Relaxed point defects in Mo5Si3 (I4/mcm)

Each is one defect in a periodic cell, named by the atoms that it adds and removes. Nearby atoms may have rearranged, and its site needn't be the most stable one. Unless it was free, the lattice is the bulk crystal's, which may come from another functional.

One Mo vacancy (Mo29Si18), relaxed in r2SCAN:
47
Lattice="0 9.6403 0 -9.6403 0 0 4.8201 -4.8201 7.3428" pbc="T T T"
Mo -2.161 0.759 0.004
Mo -4.061 2.66 0.004
Mo -5.579 6.981 0.004
Mo -7.48 8.881 0.004
Si -1.549 3.271 0.166
Si -8.091 6.37 0.166
Mo -4.82 0 1.224
Si 0 0 1.224
Si -4.82 4.82 1.224
Si -8.091 3.271 2.281
Si -1.549 6.37 2.281
Mo -2.161 -0.759 2.444
Mo -7.48 0.759 2.444
Mo -5.579 2.66 2.444
Mo -4.061 6.981 2.444
Si -6.415 -1.594 2.467
Si -3.226 1.594 2.467
Mo -0.737 2.164 2.463
Mo -2.656 4.084 2.463
Mo -6.984 5.557 2.463
Mo 0.737 7.476 2.463
Mo 0 4.82 3.528
Mo -4.82 0 3.744
Si 0 0 3.677
Si -4.82 4.82 3.677
Mo -5.588 -2.658 4.899
Mo -0.768 -2.162 4.891
Si -3.232 -1.588 4.91
Mo 2.162 -0.768 4.899
Mo -2.162 0.768 4.899
Si -6.409 1.588 4.91
Mo 0.768 2.162 4.891
Mo -4.052 2.658 4.899
Si -1.588 3.232 4.881
Mo 2.658 4.052 4.891
Mo -2.658 5.588 4.891
Si 1.588 6.409 4.881
Mo 0 4.82 6.046
Si 0 0 6.114
Si -4.82 4.82 6.114
Mo -4.82 0 6.262
Si -1.594 -3.226 7.324
Mo -4.084 -2.656 7.328
Mo -2.164 -0.737 7.328
Mo 2.164 0.737 7.328
Mo 4.084 2.656 7.328
Si 1.594 3.226 7.324

One Si vacancy (Mo30Si17), relaxed in r2SCAN:
47
Lattice="0 9.6403 0 -9.6403 0 0 4.8201 -4.8201 7.3428" pbc="T T T"
Mo -2.153 0.727 0.02
Si -6.445 1.606 0.007
Mo -8.914 2.153 0.02
Mo -4.075 2.655 0.003
Si -1.606 3.195 0.007
Mo -6.985 4.075 0.003
Mo -2.655 5.566 0.003
Si -8.035 6.445 0.007
Mo -5.566 6.985 0.003
Mo -0.727 7.487 0.02
Si -3.195 8.035 0.007
Mo -7.487 8.914 0.02
Mo -4.82 0 1.224
Si -4.82 4.82 1.224
Mo 0 4.82 1.224
Mo -2.153 -0.727 2.427
Mo -7.487 0.727 2.427
Si -3.195 1.606 2.44
Mo -0.727 2.153 2.427
Mo -5.566 2.655 2.445
Si -8.035 3.195 2.44
Mo -2.655 4.075 2.445
Mo -6.985 5.566 2.445
Si -1.606 6.445 2.44
Mo -4.075 6.985 2.445
Mo 0.727 7.487 2.427
Si -6.445 8.035 2.44
Si 0 0 3.556
Mo -4.82 0 3.671
Si -4.82 4.82 3.702
Mo 0 4.82 3.671
Si 1.611 -3.21 4.895
Mo -5.567 -2.662 4.893
Mo -0.747 -2.158 4.897
Si -3.21 -1.611 4.895
Mo 2.158 -0.747 4.897
Mo -2.158 0.747 4.897
Si 3.21 1.611 4.895
Mo 0.747 2.158 4.897
Mo -4.073 2.662 4.893
Si -1.611 3.21 4.895
Mo 2.662 4.073 4.893
Mo -2.662 5.567 4.893
Mo -4.82 0 6.12
Si 0 0 6.089
Mo 0 4.82 6.12
Si -4.82 4.82 6.234
